Relaxed surfaces of BaAl2La5O2 (P4/mmm)

Miller indices refer to the conventional cell with roughly a = 5.0 Å, c = 10.5 Å. A slab's termination, or an adsorbate's site, needn't be the most stable one. Unless it was free, the lattice is the bulk crystal's, which may come from another functional.

A (001) slab with AlBa beyond the crystal's formula (Al3Ba2La5O2), relaxed in r2SCAN+rVV10:
12
Lattice="5.044 0 0 0 5.044 0 0 0 26.0946" pbc="T T F"
Ba 2.522 2.522 7.581
Al 0 0 8.448
La 2.522 0 10.504
La 0 2.522 10.504
O 2.522 2.522 10.496
Al 0 0 13.047
La 2.522 2.522 13.047
La 2.522 0 15.59
La 0 2.522 15.59
O 2.522 2.522 15.599
Al 0 0 17.646
Ba 2.522 2.522 18.513

A (001) slab with Ba2 beyond the crystal's formula (Al4Ba4La10O4), relaxed in r2SCAN+rVV10:
22
Lattice="5.044 0 0 0 10.0879 0 0 0 26.0946" pbc="T T F"
Ba 2.522 2.65 7.69
Ba 2.522 7.438 7.69
Al 0 5.044 8.499
O 2.522 2.499 10.456
O 2.522 7.589 10.456
La 2.522 0 10.623
La 0 2.541 10.585
La 0 7.547 10.585
La 2.522 5.044 10.652
Al 0 0 12.982
La 2.522 2.522 13.047
La 2.522 7.566 13.047
Al 0 5.044 13.112
La 2.522 0 15.442
La 0 2.503 15.51
La 2.522 5.044 15.471
La 0 7.584 15.51
O 2.522 2.545 15.638
O 2.522 7.543 15.638
Al 0 0 17.595
Ba 2.522 2.394 18.404
Ba 2.522 7.694 18.404
